Relaxed crystal structures

Rb2MnCl5 (Cmc21), relaxed in r2SCAN+U+rVV10:
{"group": "Cmc2_1", "cell": {"a": 9.976, "b": 13.525, "c": 7.068}, "sites": [["Rb", "8b", 0.235, 0.8634, 0.25], ["Mn", "4a", 0, 0.1358, 0.2632], ["Cl", "4a", 0, 0.9926, 0.983], ["Cl", "4a", 0, 0.2646, 0.4998], ["Cl", "4a", 0, 0.2493, 0.0198], ["Cl", "8b", 0.2314, 0.1192, 0.2468]]}

Rb2MnCl5 (Cmcm), relaxed in r2SCAN+U+rVV10:
{"group": "Cmcm", "cell": {"a": 6.985, "b": 16.662, "c": 7.831}, "sites": [["Rb", "4c", 0, 0.4722, 0.25], ["Rb", "4c", 0, 0.7601, 0.25], ["Mn", "4c", 0, 0.128, 0.25], ["Cl", "4c", 0, 0.2715, 0.25], ["Cl", "16h", 0.2303, 0.111, 0.4552]]}
